Relaxed crystal structures

Na2SnTaN3 (P63mc), relaxed in r2SCAN:
{"group": "P6_3mc", "cell": {"a": 3.191, "c": 22.168}, "sites": [["Ta", "2b", "1/3", "2/3", 0], ["N", "2b", "1/3", "2/3", 0.5465], ["Na", "2a", 0, 0, 0.1283], ["N", "2b", "1/3", "2/3", 0.2024], ["Sn", "2b", "1/3", "2/3", 0.7515], ["Na", "2b", "1/3", "2/3", 0.3756], ["N", "2a", 0, 0, 0.4507]]}

Na3SnNb2N5 (R3m), relaxed in r2SCAN:
{"group": "R3m", "cell": {"a": 3.169, "c": 50.161}, "sites": [["Nb", "3a", 0, 0, 0], ["N", "3a", 0, 0, 0.3543], ["Na", "3a", 0, 0, 0.7232], ["N", "3a", 0, 0, 0.0898], ["Nb", "3a", 0, 0, 0.445], ["N", "3a", 0, 0, 0.7994], ["Na", "3a", 0, 0, 0.1682], ["N", "3a", 0, 0, 0.5347], ["Sn", "3a", 0, 0, 0.8898], ["Na", "3a", 0, 0, 0.2781], ["N", "3a", 0, 0, 0.6447]]}

Na5N8 (I4/mmm), relaxed in r2SCAN:
{"group": "I4/mmm", "cell": {"a": 3.061, "c": 39.139}, "sites": [["Na", "2a", 0, 0, 0], ["Na", "4e", 0, 0, 0.1059], ["Na", "4e", 0, 0, 0.2072], ["N", "4e", 0, 0, 0.4624], ["N", "4e", 0, 0, 0.4327], ["N", "4e", 0, 0, 0.3569], ["N", "4e", 0, 0, 0.327]]}
